Relaxed structures from a DFT study of a Si dangling bond (backed by one Ge, one O and one Si) near the interface of HfO2/SiO2 on Si0.75Ge0.25(001) strained to Si

They can include metastable forms and reference structures, such as a clean host or a free molecule. Learned potentials proposed many of the starting structures, and made any amorphous part.

A reaction's end (Ge22H4Hf33O130Si100, charge -1, net moment 1 μB), relaxed in r2SCAN:
289
Lattice="10.8885 0 0 0 10.8885 0 1.0626 -0.3853 38.1647" pbc="T T T"
O 2.838 2.768 0.07
O 8.308 8.134 0.118
Si 4.044 3.865 0.236
Si 9.471 9.272 0.215
Si 1.592 1.751 0.34
Si 1.995 7.062 0.309
Si 4.067 9.389 0.295
Si 7.202 6.983 0.415
Si 7.497 1.804 0.505
Si 9.136 3.568 0.503
Si 0.239 8.14 1.51
Ge 2.823 0.058 1.552
Si 8.51 0.052 1.646
Si 5.67 2.777 1.618
Si 3.066 5.509 1.649
Ge 5.585 8.182 1.643
Ge 8.297 5.391 1.745
Ge 0.065 2.754 1.776
Si 4.291 1.377 2.949
Ge 1.555 4.213 3.011
Si 9.805 6.789 2.973
Si 1.515 9.522 2.981
Ge 7.018 9.615 2.985
Si 6.908 4.092 3.146
Si 4.332 6.806 3.122
Si 9.765 1.291 3.186
Si 5.607 0.044 4.381
Ge 2.929 2.734 4.367
Si 8.342 2.712 4.428
Si 0.196 5.51 4.443
Si 2.909 8.201 4.375
Ge 8.401 8.156 4.358
Si 5.644 5.475 4.52
Si 0.256 10.842 4.475
Si 1.583 1.365 5.812
Si 6.972 1.37 5.76
Si 4.256 4.106 5.793
Si 9.729 4.096 5.785
Si 7.036 6.828 5.833
Si 1.562 6.856 5.762
Si 9.741 9.519 5.782
Si 4.28 9.551 5.776
Ge 8.353 0.003 7.135
Ge 5.607 2.718 7.147
Si 2.963 0.045 7.167
Si 0.203 2.732 7.156
Ge 2.902 5.482 7.161
Si 8.407 5.474 7.17
Ge 11.065 8.148 7.175
Si 5.651 8.194 7.163
Si 9.734 1.368 8.524
Si 1.536 4.105 8.546
Ge 6.995 4.122 8.542
Si 4.315 6.817 8.544
Ge 1.567 9.569 8.546
Si 4.29 1.369 8.589
Si 9.721 6.796 8.601
Si 7.003 9.535 8.559
Si 5.686 0.025 9.925
Si 11.03 0.004 9.904
Ge 8.356 2.695 9.943
Si 2.945 2.794 9.893
Si 11.09 5.445 9.942
Si 5.627 5.47 9.939
Si 8.359 8.184 9.934
Ge 2.962 8.169 9.951
Si 1.548 1.396 11.126
Si 9.699 4.111 11.279
Si 1.557 6.801 11.323
Si 6.982 6.829 11.281
Si 9.691 9.545 11.347
Si 4.373 9.557 11.284
Si 6.998 1.336 11.391
Si 4.307 4.113 11.352
Ge 2.955 0.104 12.495
Ge 11.051 2.655 12.537
Si 5.656 2.726 12.749
Si 2.974 5.53 12.695
Ge 8.331 5.472 12.68
Ge 5.678 8.185 12.741
Si 11.09 8.178 12.669
Si 8.334 -0.027 12.789
Ge 1.56 4.066 13.879
Si 1.641 9.592 13.866
Si 4.283 1.326 14.066
Si 9.765 1.314 14.06
Si 6.981 4.098 14.148
Si 9.74 6.842 14.069
Si 4.232 6.905 14.181
Ge 7.033 9.517 14.342
Si 2.637 2.494 15.22
Si 10.912 5.205 15.221
Si 0.542 0.172 15.289
Si 8.707 2.967 15.308
Si 3.254 8.766 15.34
Si 5.839 5.75 15.436
Si 5.048 10.412 15.386
Si 8.249 7.825 15.615
O 1.565 1.369 15.746
O 9.812 4.096 15.805
O 7.059 6.742 15.891
H 0.787 5.814 16.332
O 3.068 3.288 16.576
O 8.164 2.197 16.653
O 11.182 10.242 16.703
H 5.287 -0.046 16.795
O 2.47 8.643 16.819
O 5.123 5.388 16.864
O 8.894 8.062 17.121
Si 1.27 9.356 17.668
Si 2.593 3.368 18.115
O 6.469 3.532 18.08
Si 7.859 2.704 18.154
O 1.068 3.961 18.235
O 10.031 5.899 18.171
Si 5.311 4.642 18.271
Si 9.785 7.49 18.354
O 11.216 8.244 18.378
O 9.225 3.453 18.657
O 2.683 1.894 18.753
O 3.822 4.212 18.792
Si 10.502 4.475 18.803
O 1.953 10.254 18.835
O 7.467 1.476 19.11
O 5.938 5.572 19.448
Si 2.06 0.744 19.68
O 9.005 7.731 19.792
O 0.557 1.264 20.049
O 6.662 10.059 20.14
Si 7.529 0.535 20.406
O 10.725 4.715 20.381
O 9.122 0.237 20.614
O 2.917 0.558 21.036
Si 6.379 5.176 20.957
Si 10.386 1.019 21.217
O 7.823 4.52 21.236
Si 9.192 7.977 21.385
Hf 5.993 8.784 21.464
O 5.277 4.144 21.593
O 6.374 6.645 21.671
O 7.064 1.207 21.794
O 3.244 5.743 21.827
O 10.358 8.941 21.759
Hf 9.711 4.45 21.983
O 4.141 8.216 22.041
O 10.025 2.403 22.062
O 9.317 6.566 22.239
O 7.849 8.554 22.211
O 2.843 3.129 22.325
O 1.542 7.682 22.314
Si 3.883 4.35 22.351
O 11.045 0.269 22.498
Si 3.007 7.172 22.532
O 5.398 10.256 22.73
Hf 3.139 1.021 22.945
O 11.283 4.799 23.306
Hf 0.688 9.222 23.288
O 2.581 9.941 23.447
Hf 7.573 6.621 23.489
Hf 6.577 0.837 23.684
O 4.901 1.942 23.73
O 1.582 1.802 23.896
O 3.835 4.581 24.011
O 6.46 4.993 23.981
Hf 10.428 1.528 24.117
O 8.85 4.852 24.111
O 8.402 1.969 24.162
O 3.339 7.192 24.207
O 5.873 7.6 24.201
Hf 1.838 3.815 24.334
Hf 4.434 9.183 24.284
O 11.453 7.817 24.822
Hf 10.42 6.02 24.891
O 8.72 7.44 24.944
O 10.629 10.59 24.895
Hf 5.031 5.911 25.145
O 6.209 10.136 25.05
O 3.707 0.324 25.213
Hf 7.492 3.592 25.171
O 10.989 3.06 25.419
O 1.37 5.469 25.625
O 6.571 1.662 25.698
Hf 4.527 2.185 25.864
O 2.703 3.002 26.065
O 5.578 4.001 26.096
Hf 2.147 7.305 26.172
O 3.707 8.758 26.188
O 6.689 6.264 26.483
O 3.749 6.011 26.669
O 8.592 9.761 26.68
O 9.782 5.986 26.767
Hf 6.8 -0.253 26.914
Hf 8.289 7.579 26.94
O 1.447 0.764 27.012
O 1.272 9.109 27.028
Hf 10.511 10.407 26.95
O 7.987 3.747 27.063
Hf 3.015 10.463 27.06
O 9.916 1.441 27.194
Hf 0.931 2.703 27.317
O 4.691 0.882 27.507
O 6.489 8.804 27.717
Hf 6.5 4.906 28.05
O 1.934 6.892 28.231
O 9.965 7.938 28.176
O 7.258 1.125 28.348
O 10.38 3.904 28.359
Hf 8.867 2.485 28.535
O 2.228 3.782 28.481
O 4.89 3.675 28.628
Hf 3.374 5.459 28.656
O 8.015 6.163 28.706
Hf 9.947 5.845 28.908
O 5.216 6.384 29.006
O 2.761 9.71 29.027
O 10.61 10.324 29.035
Hf 0.825 8.501 29.138
Hf 5.586 1.873 29.355
O 0.914 1.858 29.508
Hf 5.756 8.321 29.547
O 7.29 3.46 29.559
O 5.402 10.478 29.817
O 3.717 1.498 30.047
O 11.057 6.927 30.271
O 9.267 1.87 30.43
Hf 2.347 2.96 30.36
O 2.891 5.105 30.541
O 7.372 8.195 30.526
Hf 10.889 0.48 30.744
Hf 3.598 10.354 30.678
O 9.528 4.655 30.894
O 4.394 8.462 31.047
O 0.907 9.35 31.047
O 5.839 2.496 31.393
Hf 7.917 3.233 31.552
O 1.938 0.846 31.757
O 1.043 3.675 31.812
Si 10.564 4.491 32.115
Si 7.7 8.393 32.096
O 3.492 3.37 32.227
O 7.061 4.92 32.226
Hf 11.154 7.859 32.306
O 9.87 0.085 32.435
O 2.381 7.201 32.418
O 9.161 7.83 32.358
O 7.453 9.941 32.468
Hf 2.501 5.172 32.621
Si 4.823 2.591 32.672
O 7.793 1.693 32.78
O 11.223 5.802 32.779
O 6.489 7.58 32.911
O 3.199 9.826 32.856
O 4.252 1.104 33.032
Si 8.396 0.236 33.082
Si 2.738 0.466 33.148
O 4.713 5.933 33.094
Hf 4.041 7.94 33.122
O 9.74 3.576 33.212
Si 6.363 5.926 33.246
O 5.43 3.309 34.004
O 11.18 8.714 34.092
O 1.913 0.772 34.463
O 2.431 5.181 34.58
O 8.249 0.054 34.703
O 7.173 5.826 34.657
Si 9.964 3.423 34.879
O 3.402 7.592 34.973
O 11.494 2.874 35.204
O 8.771 2.493 35.408
O 9.624 4.904 35.413
O 9.244 7.458 35.39
O 3.474 2.533 35.471
Si 5.102 2.788 35.537
Si 10.742 8.128 35.527
Si 1.943 1.952 35.59
Si 8.475 6.05 35.621
Si 2.426 6.431 35.607
Si 7.791 1.226 35.721
O 6.178 1.551 35.659
O 11.804 6.958 35.867
O 5.437 3.782 36.784
O 10.808 9.198 36.774
O 1.851 1.262 37.048
O 2.832 5.861 37.073
O 7.861 5.974 37.119
O 8.115 0.763 37.22
H 10.69 3.611 37.342
H 5.781 9.575 37.25
O 4.015 7.907 37.972

A reaction's end (Ge22H4Hf33O130Si100, charge -1, net moment 1 μB), relaxed in r2SCAN:
289
Lattice="10.8885 0 0 0 10.8885 0 1.0626 -0.3853 38.1647" pbc="T T T"
O 2.838 2.772 0.069
O 8.309 8.137 0.118
Si 4.043 3.87 0.234
Si 9.471 9.276 0.213
Si 1.593 1.754 0.339
Si 1.996 7.066 0.309
Si 4.068 9.393 0.293
Si 7.202 6.986 0.415
Si 7.498 1.808 0.505
Si 9.137 3.572 0.502
Ge 2.825 0.062 1.55
Si 0.24 8.146 1.508
Si 8.511 0.057 1.645
Si 5.67 2.782 1.616
Si 3.067 5.514 1.647
Ge 5.586 8.186 1.641
Ge 8.299 5.395 1.744
Ge 0.066 2.758 1.775
Si 4.292 1.381 2.946
Ge 1.556 4.217 3.007
Si 9.807 6.795 2.969
Si 1.517 9.527 2.979
Ge 7.019 9.62 2.983
Si 6.909 4.096 3.145
Si 4.334 6.811 3.121
Si 9.766 1.294 3.185
Si 5.608 0.05 4.377
Ge 2.93 2.739 4.363
Si 8.344 2.716 4.426
Si 0.199 5.517 4.436
Si 2.91 8.206 4.371
Ge 8.402 8.161 4.354
Si 0.258 -0.042 4.472
Si 5.646 5.48 4.518
Si 1.584 1.371 5.808
Si 6.972 1.373 5.757
Si 4.257 4.11 5.789
Si 9.73 4.105 5.777
Si 7.037 6.834 5.83
Si 1.565 6.859 5.759
Si 9.743 9.522 5.778
Si 4.281 9.557 5.771
Ge 8.354 0.006 7.131
Si 0.205 2.745 7.146
Ge 5.607 2.721 7.143
Si 2.965 0.051 7.162
Ge 2.907 5.488 7.16
Si 8.408 5.479 7.166
Ge 11.067 8.15 7.169
Si 5.652 8.2 7.158
Si 9.733 1.384 8.508
Si 1.54 4.111 8.543
Ge 6.993 4.13 8.537
Si 4.322 6.823 8.543
Ge 1.569 9.572 8.536
Si 4.29 1.375 8.587
Si 9.723 6.8 8.597
Si 7.003 9.538 8.557
Si 5.686 0.03 9.922
Si 11.034 0.024 9.879
Ge 8.351 2.7 9.933
Si 2.949 2.803 9.893
Si 5.633 5.478 9.944
Si 11.093 5.45 9.938
Ge 2.964 8.174 9.943
Si 8.36 8.186 9.932
Si 1.552 1.399 11.118
Si 9.709 4.098 11.268
Si 1.559 6.808 11.317
Si 7.001 6.825 11.296
Si 4.377 9.555 11.28
Si 9.686 9.578 11.315
Si 6.993 1.347 11.386
Si 4.302 4.127 11.357
Ge 2.96 0.108 12.488
Ge 11.049 2.643 12.532
Si 11.098 8.23 12.624
Si 5.655 2.737 12.749
Ge 8.35 5.438 12.694
Si 2.959 5.533 12.705
Ge 5.677 8.181 12.744
Si 8.327 -0.019 12.782
Ge 1.514 4.088 13.87
Si 1.642 9.606 13.865
Si 9.681 6.959 13.98
Si 4.274 1.339 14.061
Si 9.759 1.311 14.056
Si 6.981 4.091 14.168
Si 4.224 6.907 14.183
Ge 7.008 9.543 14.339
Si 2.621 2.513 15.197
H 10.655 6.473 15.196
Si 0.537 0.178 15.29
Si 8.718 2.965 15.318
Si 3.249 8.77 15.341
Si 5.83 5.753 15.437
Si 5.028 10.432 15.387
Si 8.22 7.855 15.605
O 1.548 1.388 15.732
Si 11.205 5.034 15.703
O 9.805 4.114 15.789
O 7.049 6.754 15.877
O 3.042 3.29 16.572
O 8.196 2.187 16.669
O 11.187 10.249 16.707
H 5.277 -0.029 16.796
O 2.468 8.646 16.819
O 5.124 5.391 16.87
O 8.91 8.03 17.099
Si 1.268 9.353 17.671
Si 2.608 3.341 18.124
O 6.495 3.543 18.063
Si 7.875 2.7 18.165
O 10.035 5.881 18.216
O 1.076 3.912 18.309
Si 5.323 4.635 18.271
Si 9.786 7.478 18.355
O 11.211 8.239 18.375
O 2.71 1.859 18.742
O 9.241 3.438 18.691
O 3.843 4.181 18.791
Si 10.514 4.461 18.858
O 1.948 10.237 18.851
O 7.455 1.481 19.121
O 5.938 5.564 19.454
Si 2.072 0.73 19.687
O 8.998 7.737 19.786
O 0.576 1.268 20.061
O 6.667 10.056 20.14
Si 7.537 0.529 20.409
O 10.736 4.716 20.427
O 9.134 0.239 20.595
O 2.929 0.548 21.043
Si 6.375 5.172 20.965
Si 10.393 1.016 21.216
O 7.818 4.512 21.243
Si 9.187 7.973 21.382
Hf 5.991 8.785 21.466
O 5.274 4.14 21.599
O 6.372 6.643 21.674
O 7.083 1.191 21.804
O 3.243 5.739 21.833
O 10.355 8.933 21.758
Hf 9.696 4.44 22.011
O 4.139 8.213 22.044
O 10.023 2.395 22.066
O 9.306 6.562 22.238
O 7.846 8.554 22.213
O 2.841 3.124 22.331
O 1.541 7.678 22.317
Si 3.88 4.346 22.358
O 11.04 0.261 22.501
Si 3.006 7.168 22.535
O 5.395 10.255 22.734
Hf 3.141 1.017 22.953
O 11.278 4.797 23.32
Hf 0.685 9.216 23.29
Hf 7.57 6.625 23.496
O 2.577 9.937 23.452
Hf 6.58 0.833 23.692
O 4.905 1.94 23.733
O 1.579 1.796 23.9
O 3.833 4.578 24.018
O 6.458 4.994 23.984
Hf 10.427 1.521 24.121
O 8.847 4.853 24.119
O 8.402 1.973 24.168
O 3.338 7.19 24.21
O 5.871 7.601 24.206
Hf 1.835 3.809 24.341
Hf 4.431 9.181 24.288
O 11.453 7.813 24.826
Hf 10.42 6.019 24.901
O 8.72 7.441 24.95
O 10.625 10.584 24.899
Hf 5.029 5.909 25.149
O 6.208 10.134 25.055
O 3.706 0.322 25.212
Hf 7.487 3.591 25.177
O 10.987 3.054 25.424
O 1.369 5.466 25.635
O 6.571 1.659 25.704
Hf 4.525 2.183 25.865
O 2.701 2.998 26.071
O 5.575 3.999 26.099
Hf 2.146 7.303 26.177
O 3.706 8.757 26.192
O 6.688 6.261 26.486
O 3.749 6.01 26.674
O 8.587 9.76 26.686
O 9.779 5.984 26.774
Hf 6.794 -0.255 26.921
Hf 8.286 7.579 26.946
O 1.443 0.761 27.014
O 1.27 9.106 27.032
Hf 10.507 10.404 26.955
O 7.985 3.746 27.068
Hf 3.012 10.462 27.063
O 9.913 1.438 27.199
Hf 0.928 2.7 27.323
O 4.691 0.878 27.509
O 6.487 8.799 27.721
Hf 6.499 4.906 28.055
O 1.934 6.891 28.236
O 9.963 7.938 28.179
O 7.257 1.123 28.353
O 10.378 3.902 28.364
Hf 8.865 2.483 28.539
O 2.226 3.781 28.485
O 4.888 3.675 28.632
Hf 3.372 5.457 28.66
O 8.012 6.163 28.711
Hf 9.944 5.843 28.913
O 5.214 6.382 29.011
O 2.758 9.71 29.029
O 10.608 10.322 29.039
Hf 0.823 8.5 29.141
Hf 5.584 1.873 29.357
O 0.912 1.856 29.51
O 7.287 3.459 29.562
Hf 5.755 8.319 29.551
O 5.4 10.475 29.819
O 3.716 1.497 30.049
O 11.055 6.926 30.274
O 9.266 1.87 30.434
Hf 2.344 2.958 30.364
O 2.889 5.103 30.545
O 7.371 8.195 30.53
Hf 10.887 0.478 30.748
Hf 3.597 10.353 30.68
O 9.526 4.655 30.895
O 4.39 8.461 31.049
O 0.905 9.349 31.05
O 5.837 2.496 31.395
Hf 7.915 3.232 31.555
O 1.936 0.845 31.759
O 1.04 3.674 31.815
Si 10.561 4.491 32.117
Si 7.698 8.392 32.1
O 3.489 3.368 32.23
O 7.059 4.92 32.227
Hf 11.151 7.858 32.309
O 9.867 0.084 32.438
O 2.378 7.2 32.42
O 9.158 7.829 32.362
O 7.45 9.94 32.473
Hf 2.499 5.171 32.624
Si 4.821 2.59 32.673
O 7.79 1.693 32.783
O 11.22 5.801 32.782
O 6.485 7.579 32.913
O 3.197 9.826 32.858
O 4.251 1.103 33.034
Si 8.393 0.235 33.085
Si 2.736 0.465 33.149
O 4.71 5.932 33.097
Hf 4.039 7.939 33.124
O 9.736 3.576 33.213
Si 6.36 5.925 33.248
O 5.429 3.309 34.004
O 11.178 8.716 34.093
O 1.911 0.772 34.464
O 2.427 5.181 34.583
O 8.246 0.054 34.706
O 7.171 5.826 34.658
Si 9.961 3.423 34.879
O 3.399 7.593 34.974
O 11.491 2.874 35.204
O 8.766 2.495 35.409
O 9.622 4.905 35.413
O 9.242 7.46 35.391
O 3.472 2.535 35.471
Si 5.099 2.79 35.537
Si 10.739 8.13 35.527
Si 1.941 1.953 35.59
Si 8.473 6.051 35.621
Si 2.423 6.432 35.609
Si 7.788 1.228 35.722
O 6.175 1.552 35.662
O 11.801 6.96 35.87
O 5.435 3.786 36.782
O 10.806 9.202 36.773
O 1.849 1.265 37.049
O 2.829 5.863 37.075
O 7.861 5.975 37.119
O 8.113 0.766 37.222
H 5.783 9.577 37.248
H 10.691 3.62 37.343
O 4.017 7.91 37.97
